Relaxed structures from a DFT study of S on O's site in free-standing monolayer SnO

They can include metastable forms and reference structures, such as a clean host or a free molecule. Learned potentials proposed many of the starting structures, and made any amorphous part.

A slab (O49SSn50, charge -1, net moment 1 μB), relaxed in HSE06:
100
Lattice="18.8887 0 0 0 18.8887 0 0 0 18" pbc="T T F"
Sn 16.271 2.004 7.261
S 18.644 1.18 7.749
Sn 2.295 1.912 7.821
Sn 1.998 16.968 7.964
Sn 13.029 1.976 8.133
Sn 5.559 5.794 8.123
Sn 9.419 5.806 8.132
Sn 9.553 9.327 8.123
Sn 13.467 9.263 8.138
Sn 17.009 9.334 8.131
Sn 5.552 9.489 8.111
Sn 1.775 9.587 8.094
Sn 9.584 13.001 8.102
Sn 5.756 13.094 8.069
Sn 13.253 13.17 8.092
Sn 1.787 13.277 8.062
Sn 16.884 13.391 8.064
Sn 5.813 16.823 8.067
Sn 9.454 16.942 8.117
Sn 12.995 17.082 8.081
Sn 16.851 17.169 8.148
Sn 5.807 1.953 8.16
Sn 9.285 1.998 8.161
Sn 13.328 5.499 8.153
Sn 1.83 5.612 8.218
Sn 17.182 5.311 8.273
O 2.337 0.035 8.866
O 15.146 1.854 9.142
O 1.828 7.686 9.14
O 7.515 9.388 9.135
O 16.894 11.388 9.07
O 3.795 13.181 9.082
O 3.915 16.78 9.141
O 5.802 18.744 9.139
O 9.336 0.024 9.199
O 12.95 0.149 9.218
O 15.248 5.371 9.242
O 11.345 5.689 9.239
O 7.477 5.928 9.209
O 11.581 9.282 9.203
O 13.424 11.214 9.206
O 7.724 13 9.23
O 18.702 13.365 9.215
O 9.556 14.929 9.157
O 13.067 15.094 9.157
O 0.21 17.073 9.176
O 14.779 17.104 9.21
O 11.092 2.035 9.309
O 1.884 3.426 9.317
O 5.71 3.97 9.255
O 9.283 3.973 9.264
O 3.635 5.649 9.338
O 17.165 7.332 9.325
O 13.446 7.35 9.311
O 5.448 7.658 9.315
O 18.799 9.531 9.299
O 3.629 9.613 9.271
O 9.588 11.082 9.348
O 5.675 11.308 9.345
O 1.728 11.491 9.313
O 11.428 13.002 9.312
O 15.073 13.34 9.313
O 5.838 14.906 9.256
O 1.888 15.029 9.287
O 16.885 15.322 9.281
O 7.668 16.831 9.335
O 4.13 1.91 9.425
O 13.148 3.721 9.427
O 11.215 17.014 9.41
O 7.514 1.968 9.498
O 9.509 7.618 9.451
O 15.282 9.273 9.452
O 17.31 3.815 9.754
O 0.418 5.611 9.782
O 16.887 18.41 9.82
Sn 18.869 0.121 10.075
Sn 3.817 15.005 10.345
Sn 3.901 18.797 10.289
Sn 11.176 0.081 10.447
Sn 3.611 7.655 10.424
Sn 7.496 7.657 10.442
Sn 11.518 11.143 10.424
Sn 7.615 11.197 10.421
Sn 15.198 11.334 10.413
Sn 3.701 11.439 10.413
Sn 18.723 11.474 10.378
Sn 7.685 14.914 10.402
Sn 11.329 15.014 10.418
Sn 14.981 15.243 10.393
Sn 18.861 15.257 10.377
Sn 7.549 18.803 10.444
Sn 14.96 0.029 10.458
Sn 15.276 3.569 10.498
Sn 3.811 3.742 10.479
Sn 11.24 3.865 10.475
Sn 7.495 3.98 10.473
Sn 15.296 7.322 10.482
Sn 11.49 7.488 10.456
Sn 0.069 7.619 10.522
Sn 0.252 3.757 10.739

A slab (O49SSn50, charge -1, net moment 1 μB), relaxed in HSE06:
100
Lattice="18.8887 0 0 0 18.8887 0 0 0 18" pbc="T T F"
Sn 16.419 1.796 7.353
Sn 16.815 5.685 7.76
Sn 2.235 1.901 7.948
Sn 1.717 5.491 7.914
Sn 13.022 1.71 7.97
Sn 5.863 2.029 8.041
Sn 13.307 5.653 7.977
Sn 5.716 5.825 7.957
Sn 9.612 5.811 8.022
Sn 1.672 9.339 8.021
Sn 5.554 9.304 8.013
Sn 9.562 9.479 8.031
Sn 13.371 9.626 8.04
Sn 9.326 13.04 8.049
Sn 9.423 1.995 8.057
O 16.107 3.68 8.079
Sn 17.043 9.554 8.084
Sn 5.559 13.039 8.067
Sn 1.941 13.287 8.098
Sn 13.264 13.299 8.109
Sn 17.114 13.427 8.133
Sn 9.3 16.841 8.065
Sn 13.035 16.858 8.109
Sn 5.732 16.978 8.078
Sn 2.089 17.134 8.164
Sn 17.052 17.163 8.397
O 15.045 1.369 8.914
S 18.539 1.806 8.87
O 3.736 5.766 8.929
O 13.212 3.64 9.027
O 18.537 5.363 9.042
O 7.571 9.369 9.019
O 5.852 0.063 9.109
O 2.075 3.728 9.06
O 5.81 4.027 9.122
O 7.692 5.899 9.078
O 1.579 7.32 9.099
O 16.949 7.618 9.103
O 13.358 7.694 9.058
O 3.509 9.243 9.116
O 1.81 11.321 9.115
O 11.258 13.15 9.108
O 5.663 14.982 9.119
O 12.823 18.748 9.098
O 9.344 18.854 9.058
O 2.223 0.156 9.238
O 4.089 2.02 9.235
O 9.527 3.972 9.179
O 11.537 5.743 9.217
O 15.105 5.708 9.229
O 9.669 7.674 9.233
O 11.51 9.6 9.177
O 5.492 11.055 9.232
O 17.12 11.496 9.221
O 7.379 12.948 9.229
O 15.237 13.398 9.248
O 9.23 14.861 9.191
O 14.898 16.979 9.235
O 11.195 1.903 9.275
O 7.645 2.056 9.326
O 5.623 7.581 9.332
O 15.209 9.622 9.263
O 9.423 11.242 9.327
O 13.352 11.513 9.311
O 3.78 13.105 9.335
O 0.107 13.382 9.297
O 2.073 15.162 9.282
O 11.079 16.771 9.281
O 18.847 9.433 9.388
O 13.117 15.025 9.424
O 17.118 15.285 9.386
O 7.526 16.893 9.355
O 3.979 17.036 9.355
O 0.291 17.116 9.358
Sn 15.241 3.628 10.021
O 16.965 18.269 10.161
Sn 11.444 3.815 10.334
Sn 3.826 3.934 10.255
Sn 7.643 4.019 10.334
Sn 3.589 7.429 10.275
Sn 18.717 7.386 10.306
Sn 7.62 7.629 10.328
Sn 15.148 7.597 10.322
Sn 11.547 7.659 10.328
Sn 11.131 18.815 10.346
Sn 7.597 0.017 10.369
Sn 4.004 0.13 10.402
Sn 7.463 11.128 10.362
Sn 3.634 11.151 10.354
Sn 0.048 11.394 10.412
Sn 11.384 11.376 10.394
Sn 15.233 11.485 10.42
Sn 7.445 14.923 10.387
Sn 11.152 14.941 10.412
Sn 3.89 15.082 10.431
Sn 18.506 3.826 10.519
Sn 0.179 15.207 10.483
Sn 15.091 15.185 10.477
Sn 14.947 18.795 10.474
Sn 0.061 18.818 10.647

A slab (O49SSn50, charge -1, net moment 1 μB), relaxed in HSE06:
100
Lattice="18.8887 0 0 0 18.8887 0 0 0 18" pbc="T T F"
S 18.883 1.255 7.379
Sn 2.467 1.901 7.778
Sn 16.419 1.903 7.785
Sn 1.981 17.169 7.881
Sn 16.899 17.169 7.885
Sn 1.877 5.433 7.956
Sn 17.012 5.434 7.959
Sn 1.771 9.406 7.978
Sn 5.459 9.424 8.05
Sn 17.122 9.406 7.978
Sn 5.569 13.19 8.016
Sn 13.318 13.185 8.016
Sn 1.816 13.394 7.97
Sn 17.073 13.391 7.969
Sn 13.428 9.421 8.051
Sn 9.442 9.475 8.093
Sn 9.444 13.029 8.051
Sn 5.86 16.961 8.115
Sn 13.031 16.96 8.119
Sn 5.695 5.711 8.158
Sn 13.193 5.714 8.163
Sn 9.443 5.869 8.231
Sn 9.448 16.893 8.217
Sn 5.948 1.956 8.303
Sn 12.945 1.96 8.312
Sn 9.448 1.976 8.369
O 18.885 17.197 8.886
O 1.777 7.396 9.012
O 17.116 7.397 9.014
O 1.776 11.423 9.018
O 17.116 11.421 9.019
O 2.21 0.143 9.071
O 16.671 0.143 9.075
O 0.002 5.379 9.1
O 7.386 9.491 9.097
O 11.497 9.489 9.096
O 7.481 13.021 9.116
O 11.407 13.017 9.116
O 1.893 15.332 9.107
O 16.993 15.327 9.108
O 3.953 17.01 9.115
O 14.933 17.006 9.124
O 1.991 3.504 9.152
O 16.899 3.507 9.161
O 3.715 5.584 9.171
O 15.175 5.587 9.175
O 3.535 9.411 9.235
O 15.356 9.41 9.231
O 5.426 11.31 9.189
O 13.461 11.305 9.191
O 3.654 13.319 9.16
O 15.234 13.312 9.158
O 0 13.437 9.204
O 9.446 14.828 9.234
O 5.728 15.017 9.226
O 13.161 15.011 9.225
O 5.503 7.593 9.297
O 13.385 7.595 9.305
O 0.002 9.413 9.255
O 5.924 18.818 9.291
O 12.967 18.819 9.294
O 5.822 3.953 9.411
O 9.445 3.992 9.384
O 13.067 3.961 9.419
O 7.589 5.911 9.375
O 11.296 5.914 9.376
O 9.441 7.816 9.438
O 9.442 11.221 9.372
O 9.448 18.848 9.351
O 4.191 1.906 9.489
O 14.694 1.911 9.507
O 7.683 16.831 9.459
O 11.211 16.829 9.462
O 7.677 1.979 9.654
O 11.214 1.982 9.662
Sn -0.001 0.348 9.865
Sn -0.002 15.436 10.233
Sn -0.001 3.561 10.342
Sn 0.002 7.352 10.262
Sn 3.573 7.487 10.331
Sn 15.318 7.49 10.333
Sn 0.001 11.432 10.276
Sn 3.57 11.382 10.305
Sn 15.319 11.378 10.305
Sn 3.749 15.191 10.305
Sn 15.138 15.185 10.307
Sn 7.417 11.269 10.353
Sn 11.469 11.267 10.353
Sn 7.562 14.877 10.415
Sn 11.328 14.874 10.416
Sn 3.914 18.841 10.392
Sn 14.972 18.841 10.401
Sn 3.791 3.783 10.456
Sn 15.097 3.79 10.465
Sn 7.457 7.753 10.461
Sn 11.426 7.755 10.462
Sn 7.609 3.998 10.616
Sn 11.277 4.002 10.621
Sn 7.638 18.791 10.593
Sn 11.253 18.791 10.597

A slab (O49SSn50, charge -2), relaxed in HSE06:
100
Lattice="18.8887 0 0 0 18.8887 0 0 0 18" pbc="T T F"
Sn 1.805 16.842 7.445
Sn 13.244 2 7.496
Sn 17.101 1.991 7.463
Sn 16.984 16.968 7.458
Sn 9.359 1.742 7.626
Sn 5.534 1.783 7.647
Sn 1.875 1.89 7.648
Sn 9.262 5.574 7.612
Sn 13.092 5.558 7.614
Sn 17.045 5.787 7.644
Sn 13.03 9.349 7.62
Sn 16.863 9.321 7.63
Sn 2.034 9.456 7.633
Sn 9.448 9.483 7.63
Sn 5.821 9.589 7.629
Sn 1.802 13.047 7.566
Sn 16.89 13 7.585
Sn 5.758 13.288 7.6
Sn 13.233 13.267 7.644
Sn 9.574 13.397 7.639
Sn 5.537 16.894 7.6
Sn 9.556 17.036 7.632
Sn 5.723 5.635 7.679
Sn 2.033 5.804 7.717
Sn 13.464 17.153 7.667
O 16.638 0.063 8.097
O 2.288 18.776 8.097
O 15.222 2.471 8.21
O 13.207 0.176 8.568
O 0.028 9.386 8.602
O 3.766 13.158 8.59
O 16.966 14.904 8.615
O 7.484 16.977 8.64
O 11.197 1.91 8.744
O 9.216 3.652 8.693
O 11.098 5.556 8.73
O 15.03 5.674 8.699
O 0.104 6.057 8.657
O 9.332 7.535 8.702
O 5.801 7.679 8.696
O 14.86 9.316 8.745
O 13.077 11.296 8.705
O 9.548 11.448 8.699
O 18.743 12.948 8.734
O 1.709 14.832 8.734
O 3.602 16.69 8.717
O 18.836 16.935 8.664
O 11.55 17.02 8.719
O 7.442 1.653 8.771
O 3.657 2.006 8.832
O 5.696 3.676 8.755
O 13.008 7.411 8.77
O 3.986 9.602 8.777
O 5.829 11.507 8.831
O 15.081 13.034 8.798
O 7.717 13.365 8.759
O 13.396 15.102 8.824
O 5.446 18.741 8.755
O 13.072 3.785 8.867
O 17.249 4.103 8.89
O 3.99 5.733 8.929
O 2.144 7.7 8.899
O 11.229 9.388 8.891
O 7.653 9.588 8.856
O 16.865 11.069 8.858
O 1.909 11.259 8.862
O 11.391 13.359 8.86
O 5.658 15.042 8.855
O 9.546 15.279 8.87
O 9.474 18.767 8.89
O 1.871 4.113 9.001
O 7.488 5.637 8.956
O 16.892 7.612 8.954
O 15.302 16.956 8.972
S 0.037 1.631 9.516
Sn 15.185 3.783 9.812
Sn 18.77 14.925 9.822
Sn 3.512 18.723 9.805
Sn 11.52 0.063 9.876
Sn 11.192 3.702 9.92
Sn 11.173 7.43 9.929
Sn 14.934 7.464 9.943
Sn 0.042 7.705 9.946
Sn 14.96 11.187 9.933
Sn 18.828 11.17 9.918
Sn 3.865 11.418 9.924
Sn 11.32 11.381 9.947
Sn 7.696 11.492 9.946
Sn 3.637 14.948 9.891
Sn 7.589 15.199 9.934
Sn 7.462 18.741 9.917
Sn 7.478 3.625 9.956
Sn 3.777 3.803 10.022
Sn 7.571 7.6 9.961
Sn 3.995 7.677 9.981
Sn 15.23 15.033 9.958
Sn 11.5 15.248 9.972
Sn 15.906 18.763 10.068
Sn 0.055 4.231 10.162
Sn 18.846 18.085 10.555

A slab (O49SSn50, charge -2), relaxed in HSE06:
100
Lattice="18.8887 0 0 0 18.8887 0 0 0 18" pbc="T T F"
Sn 16.143 1.747 7.165
S 18.628 1.111 7.606
Sn 2.208 2.004 7.829
Sn 17.118 4.547 7.799
Sn 2.015 16.996 7.926
Sn 13.415 5.399 7.983
Sn 9.571 9.267 8.047
Sn 13.48 9.266 8.021
Sn 5.813 13.102 8.03
Sn 1.844 13.291 8.027
Sn 16.83 13.385 8.046
Sn 5.812 16.897 8.048
Sn 13.033 1.945 8.111
Sn 9.258 2.045 8.138
Sn 5.475 5.823 8.095
Sn 9.414 5.79 8.057
Sn 16.999 9.43 8.113
Sn 5.533 9.456 8.085
Sn 1.798 9.672 8.064
Sn 9.553 13.037 8.069
Sn 13.16 13.252 8.063
Sn 9.386 17.034 8.117
Sn 12.918 17.099 8.07
Sn 16.797 17.137 8.062
Sn 5.725 2.04 8.155
Sn 1.621 5.677 8.285
O 2.367 0.074 8.775
O 15.37 5.211 8.974
O 3.904 13.217 9.046
O 15.114 1.786 9.147
O 11.367 5.653 9.083
O 7.467 5.933 9.13
O 13.538 7.246 9.074
O 1.743 7.777 9.111
O 11.634 9.217 9.118
O 7.532 9.335 9.056
O 13.319 11.295 9.082
O 18.719 13.361 9.102
O 9.474 14.998 9.095
O 3.923 16.791 9.102
O 14.769 17.083 9.106
O 5.75 18.819 9.127
O 9.286 0.119 9.215
O 12.92 0.122 9.228
O 9.274 3.988 9.233
O 18.848 9.773 9.172
O 9.61 11.028 9.239
O 16.799 11.463 9.152
O 7.75 12.984 9.247
O 5.907 14.95 9.169
O 12.962 15.164 9.185
O 0.271 17.065 9.165
O 11.098 2.057 9.264
O 5.648 4.04 9.254
O 3.548 5.691 9.288
O 5.423 7.646 9.32
O 17.201 7.655 9.289
O 3.64 9.622 9.275
O 5.72 11.279 9.28
O 1.839 11.591 9.334
O 11.328 13.064 9.322
O 14.967 13.413 9.255
O 1.926 14.997 9.279
O 16.877 15.297 9.252
O 1.78 3.416 9.405
O 13.177 3.714 9.363
O 9.544 7.58 9.396
O 15.132 9.338 9.409
O 7.631 16.937 9.369
O 11.114 17.074 9.416
O 4.086 1.986 9.46
O 7.455 2.043 9.451
O 17.394 3.616 9.672
O 16.875 18.368 9.738
Sn 18.835 0.137 9.977
O 0.523 5.707 10.067
Sn 15.379 7.247 10.268
Sn 11.588 7.416 10.311
Sn 11.502 11.123 10.334
Sn 18.749 11.555 10.345
Sn 3.855 15.022 10.299
Sn 18.874 15.25 10.317
Sn 3.859 18.862 10.258
Sn 7.489 0.013 10.439
Sn 11.135 0.132 10.444
Sn 15.346 3.565 10.401
Sn 11.279 3.902 10.395
Sn 7.465 4.042 10.426
Sn 7.517 7.633 10.383
Sn 3.548 7.661 10.399
Sn 7.644 11.143 10.356
Sn 15.066 11.338 10.374
Sn 3.76 11.468 10.39
Sn 7.671 14.965 10.375
Sn 11.228 15.063 10.411
Sn 14.954 15.264 10.352
Sn 14.959 18.884 10.416
Sn 3.722 3.826 10.482
Sn 0.028 7.73 10.528
Sn 0.203 3.812 10.835

A slab (O49SSn50, charge +2), relaxed in rev-vdW-DF2:
100
Lattice="19.0771 0 0 0 19.0771 0 0 0 18" pbc="T T F"
Sn 2.042 9.509 7.122
Sn 16.925 9.681 7.078
Sn 2.158 13.206 7.078
Sn 17.037 13.375 7.122
Sn 9.543 1.903 7.306
Sn 13.113 9.605 7.327
Sn 5.965 13.284 7.329
Sn 9.649 5.54 7.394
Sn 13.502 5.587 7.438
Sn 5.998 9.36 7.383
Sn 13.079 13.525 7.384
Sn 5.577 17.301 7.439
Sn 9.431 17.345 7.397
Sn 13.623 1.762 7.52
Sn 5.462 2.046 7.515
Sn 5.665 5.65 7.5
Sn 17.083 5.782 7.512
Sn 9.603 9.408 7.491
Sn 9.473 13.48 7.493
Sn 1.994 17.107 7.514
Sn 13.415 17.233 7.505
Sn 1.78 5.793 7.573
Sn 17.298 17.09 7.575
O 18.986 9.666 8.028
O 0.096 13.22 8.023
O 16.941 7.857 8.349
O 4 9.464 8.333
O 2.051 11.344 8.347
O 17.032 11.541 8.349
O 15.079 13.419 8.331
O 2.139 15.032 8.349
O 11.598 1.818 8.367
O 7.486 1.989 8.363
O 13.353 7.586 8.422
O 15.025 9.731 8.382
O 4.054 13.157 8.386
O 5.724 15.303 8.424
O 7.662 5.517 8.498
O 1.868 7.809 8.545
O 6.006 11.295 8.47
O 9.538 11.443 8.513
O 13.071 11.591 8.472
O 17.212 15.072 8.545
O 11.418 17.367 8.502
O 9.459 0.154 8.645
O 9.624 3.654 8.643
O 11.654 5.454 8.571
O 9.686 7.339 8.626
O 9.392 15.548 8.63
O 7.426 17.434 8.572
O 5.438 0.232 8.7
O 13.642 3.58 8.699
O 3.665 5.766 8.719
O 18.905 6.096 8.678
O 5.799 7.481 8.7
O 13.28 15.401 8.705
O 0.171 16.79 8.681
O 15.416 17.115 8.725
Sn 17.665 1.824 8.756
Sn 1.41 1.986 8.753
O 5.54 3.818 8.846
O 15.31 5.719 8.833
O 7.822 9.308 8.762
O 11.405 9.456 8.78
O 7.671 13.431 8.783
O 11.254 13.577 8.764
O 3.769 17.172 8.834
O 13.541 19.065 8.849
O 15.677 1.726 9.067
O 3.398 2.083 9.062
O 17.343 3.903 9.059
O 1.538 4.081 9.138
O 17.538 18.806 9.138
O 1.732 18.983 9.061
Sn 0.003 11.443 9.346
Sn 18.934 8.094 9.557
Sn 3.961 11.32 9.569
Sn 15.118 11.565 9.568
Sn 0.146 14.791 9.555
Sn 7.52 0.191 9.75
Sn 11.561 3.619 9.749
Sn 15.167 7.858 9.67
Sn 3.911 15.032 9.672
Sn 11.417 0.081 9.77
Sn 7.665 3.727 9.767
Sn 7.754 7.396 9.836
Sn 11.553 7.461 9.784
Sn 3.819 7.759 9.751
Sn 7.725 11.378 9.819
Sn 11.351 11.507 9.819
Sn 15.261 15.122 9.753
Sn 7.524 15.426 9.787
Sn 11.324 15.488 9.84
Sn 15.276 3.889 10.069
Sn 3.771 4.053 10.102
Sn 15.31 18.83 10.107
Sn 3.802 19.002 10.068
Sn 18.934 4.699 10.426
Sn 0.143 18.188 10.428
S -0.001 1.906 10.922

A slab (O49SSn50, charge +1, net moment 1 μB), relaxed in rev-vdW-DF2:
100
Lattice="19.0771 0 0 0 19.0771 0 0 0 18" pbc="T T F"
Sn 16.543 1.908 7.546
Sn 17.128 5.524 7.628
Sn 17.123 17.368 7.629
S 0.236 1.905 7.663
Sn 1.721 9.473 7.724
Sn 1.72 13.426 7.725
Sn 2.078 5.602 7.765
Sn 13.197 5.727 7.823
Sn 17.221 9.426 7.751
Sn 13.544 9.506 7.777
Sn 5.615 9.62 7.777
Sn 9.621 9.666 7.809
Sn 9.623 13.222 7.808
Sn 5.618 13.275 7.777
Sn 13.543 13.382 7.776
Sn 17.218 13.467 7.752
Sn 13.195 17.168 7.822
Sn 2.077 17.289 7.767
Sn 2.77 1.904 7.99
Sn 12.97 1.911 7.953
Sn 5.82 5.893 7.961
Sn 9.481 5.918 7.96
Sn 5.825 16.998 7.961
Sn 9.485 16.975 7.96
Sn 9.422 1.91 8.073
Sn 5.884 1.906 8.309
O 0.069 5.409 8.764
O 15.201 5.58 8.809
O 17.232 7.351 8.822
O 7.596 9.716 8.826
O 1.662 11.45 8.802
O 17.224 11.447 8.781
O 7.599 13.175 8.826
O 17.225 15.542 8.824
O 15.195 17.314 8.811
O 0.064 17.481 8.763
O 17.009 0.224 8.871
O 17.012 3.591 8.87
O 1.818 7.486 8.874
O 3.581 9.551 8.886
O 11.649 9.623 8.902
O 13.655 11.443 8.897
O 3.583 13.347 8.885
O 11.651 13.263 8.904
O 1.817 15.408 8.881
O 14.891 1.909 9.016
O 13.417 7.595 9.005
O 15.445 9.402 9.042
O 5.517 11.448 9.04
O 15.441 13.487 9.043
O 13.414 15.295 8.999
O 2.316 0.121 9.08
O 2.318 3.688 9.078
O 9.438 3.945 9.096
O 13.105 3.874 9.078
O 3.921 5.832 9.074
O 11.329 5.878 9.139
O 5.689 7.849 9.098
O 9.563 7.903 9.101
O 18.991 9.396 9.08
O 18.988 13.5 9.08
O 5.695 15.044 9.101
O 9.568 14.987 9.097
O 11.33 17.016 9.143
O 3.925 17.059 9.07
O 9.441 18.951 9.094
O 13.103 19.024 9.075
O 5.881 3.961 9.158
O 9.658 11.444 9.155
O 5.885 18.929 9.159
O 11.227 1.911 9.325
O 7.658 5.983 9.258
O 7.666 16.909 9.258
O 7.66 1.908 9.474
O 4.255 1.905 9.707
Sn 0.005 0.231 9.815
Sn 0.008 3.581 9.814
Sn 15.136 3.821 10.138
Sn 19.051 7.401 10.07
Sn 15.355 7.466 10.1
Sn 3.567 11.449 10.084
Sn 15.446 11.445 10.125
Sn 18.995 11.448 10.12
Sn 15.349 15.425 10.099
Sn 19.046 15.493 10.072
Sn 15.133 19.073 10.138
Sn 3.705 7.745 10.166
Sn 11.519 7.804 10.222
Sn 7.586 11.446 10.15
Sn 11.666 11.443 10.151
Sn 3.708 15.149 10.168
Sn 11.521 15.087 10.221
Sn 11.315 3.958 10.344
Sn 7.627 7.953 10.256
Sn 7.633 14.939 10.255
Sn 11.315 18.939 10.344
Sn 7.696 4.037 10.418
Sn 7.7 18.856 10.417
Sn 3.995 4.022 10.454
Sn 3.997 18.866 10.454

A slab (O49SSn50), relaxed in rev-vdW-DF2:
100
Lattice="19.0771 0 0 0 19.0771 0 0 0 18" pbc="T T F"
S 0.005 1.909 7.629
Sn 2.669 1.917 7.594
Sn 16.417 1.897 7.595
Sn 2.023 5.543 7.633
Sn 17.042 5.536 7.633
Sn 2.038 17.351 7.633
Sn 17.062 17.35 7.635
Sn 1.78 9.423 7.711
Sn 17.287 9.434 7.71
Sn 1.789 13.451 7.71
Sn 17.3 13.465 7.712
Sn 5.562 9.552 7.762
Sn 13.527 9.57 7.757
Sn 9.549 9.679 7.787
Sn 9.536 13.215 7.789
Sn 5.554 13.317 7.759
Sn 13.524 13.343 7.762
Sn 5.891 5.814 7.877
Sn 13.197 5.799 7.874
Sn 5.88 17.084 7.874
Sn 13.194 17.08 7.88
Sn 9.552 5.912 7.98
Sn 9.528 16.975 7.982
Sn 6.08 1.918 8.05
Sn 9.54 1.904 8.135
Sn 13 1.892 8.054
O 19.066 5.409 8.674
O 0.018 17.483 8.677
O 1.827 7.397 8.808
O 17.23 7.401 8.796
O 7.514 9.685 8.821
O 11.586 9.698 8.824
O 1.75 11.435 8.752
O 17.327 11.45 8.751
O 7.499 13.192 8.824
O 11.574 13.21 8.823
O 1.847 15.483 8.795
O 17.256 15.494 8.806
O 2.213 0.174 8.875
O 16.889 0.162 8.886
O 16.873 3.639 8.879
O 2.198 3.656 8.884
O 3.918 5.716 8.872
O 15.157 5.701 8.889
O 3.588 9.457 8.944
O 13.638 11.459 8.949
O 15.495 13.434 8.948
O 3.921 17.182 8.891
O 15.169 17.18 8.875
O 5.685 7.736 9.048
O 13.406 7.738 9.022
O 19.069 9.377 9.047
O 15.487 9.477 8.954
O 5.445 11.431 8.954
O 3.59 13.408 8.953
O 0.008 13.508 9.049
O 5.672 15.145 9.026
O 13.119 3.93 9.084
O 5.966 3.958 9.092
O 9.548 3.958 9.128
O 9.556 7.943 9.09
O 9.544 11.447 9.145
O 9.527 14.947 9.096
O 13.402 15.159 9.05
O 9.53 18.926 9.13
O 13.117 18.933 9.1
O 5.958 18.955 9.079
O 4.261 1.921 9.245
O 14.823 1.892 9.242
O 7.732 5.967 9.21
O 11.373 5.958 9.217
O 7.704 16.927 9.215
O 11.351 16.924 9.209
O 7.769 1.913 9.46
O 11.308 1.895 9.463
Sn 0.012 0.247 9.732
Sn 19.074 3.569 9.732
Sn 19.066 7.349 10.008
Sn 0.015 15.538 10.009
Sn 3.707 7.571 10.096
Sn 15.366 7.575 10.093
Sn 0 11.442 10.076
Sn 3.574 11.433 10.078
Sn 7.493 11.439 10.12
Sn 11.594 11.453 10.119
Sn 15.505 11.455 10.078
Sn 3.711 15.309 10.093
Sn 15.379 15.322 10.098
Sn 3.967 3.895 10.206
Sn 15.112 3.872 10.207
Sn 7.604 7.904 10.224
Sn 11.501 7.905 10.219
Sn 7.579 14.983 10.222
Sn 11.482 14.989 10.226
Sn 3.97 19.016 10.205
Sn 15.12 18.998 10.209
Sn 7.723 4.003 10.403
Sn 11.369 3.99 10.403
Sn 7.708 18.895 10.402
Sn 11.356 18.885 10.406

A slab (O49SSn50, charge -1, net moment 1 μB), relaxed in rev-vdW-DF2:
100
Lattice="19.0771 0 0 0 19.0771 0 0 0 18" pbc="T T F"
Sn 1.836 17.034 7.435
Sn 17.239 17.034 7.435
Sn 5.546 1.9 7.637
Sn 13.533 1.9 7.637
Sn 1.832 1.994 7.58
Sn 17.244 1.994 7.581
Sn 5.954 9.532 7.637
Sn 9.538 9.53 7.645
Sn 13.122 9.533 7.637
Sn 1.948 13.128 7.576
Sn 17.131 13.128 7.575
Sn 5.833 13.424 7.607
Sn 13.243 13.424 7.606
Sn 9.537 13.557 7.633
Sn 5.55 17.175 7.598
Sn 13.527 17.172 7.596
Sn 9.539 17.32 7.646
Sn 9.54 1.735 7.661
Sn 9.539 5.515 7.671
Sn 5.813 5.625 7.677
Sn 13.265 5.626 7.677
Sn 1.955 5.912 7.702
Sn 17.121 5.913 7.701
Sn 2.081 9.517 7.658
Sn 16.997 9.518 7.657
O 2.295 19.038 8.007
O 16.782 19.036 8.01
O 0.001 9.54 8.607
O 7.51 1.758 8.715
O 11.569 1.759 8.715
O -0.002 6.152 8.737
O 9.539 7.513 8.707
O 5.947 11.516 8.747
O 13.129 11.517 8.748
O 9.537 11.56 8.672
O 0 13.027 8.698
O 3.901 13.263 8.698
O 15.177 13.262 8.696
O 1.819 14.978 8.71
O 17.259 14.978 8.71
O 7.495 17.288 8.691
O 11.583 17.285 8.691
O 3.604 2.115 8.803
O 15.473 2.113 8.806
O 3.936 5.784 8.837
O 15.143 5.786 8.839
O 5.941 7.574 8.768
O 13.136 7.575 8.768
O 4.11 9.55 8.799
O 14.967 9.551 8.796
O 5.693 15.287 8.826
O 13.383 15.284 8.826
O 3.615 16.956 8.763
O 15.459 16.953 8.762
O 0.001 17.111 8.778
O 5.439 19.065 8.784
O 13.637 19.064 8.78
O 9.539 3.549 8.856
O 5.708 3.746 8.888
O 13.371 3.747 8.888
O 7.713 5.538 8.913
O 11.365 5.539 8.912
O 2.052 11.3 8.929
O 17.027 11.3 8.928
O 7.72 13.534 8.868
O 11.354 13.534 8.865
O 9.538 15.519 8.85
O 1.768 4.171 8.963
O 17.308 4.169 8.959
O 2.086 7.784 8.993
O 16.991 7.787 8.994
O 7.769 9.539 8.952
O 11.308 9.54 8.952
O 9.54 19.053 9.029
S 0 1.664 9.51
Sn 3.462 19.019 9.79
Sn 15.613 19.016 9.79
Sn 0 14.999 9.882
Sn 3.716 15.144 9.931
Sn 15.36 15.142 9.93
Sn 7.608 3.618 10.019
Sn 11.47 3.618 10.019
Sn 3.724 3.894 10.04
Sn 15.353 3.895 10.041
Sn 7.742 7.535 10.012
Sn 11.335 7.536 10.012
Sn 4.035 7.668 10.024
Sn 15.042 7.671 10.024
Sn 0 7.857 10.012
Sn 0 11.299 9.966
Sn 4.013 11.436 9.969
Sn 15.064 11.437 9.968
Sn 7.746 11.549 9.988
Sn 11.33 11.55 9.988
Sn 7.593 15.435 9.986
Sn 11.483 15.433 9.985
Sn 7.451 19.057 9.978
Sn 11.629 19.056 9.977
Sn -0.001 4.353 10.204
Sn 0.001 18.355 10.565
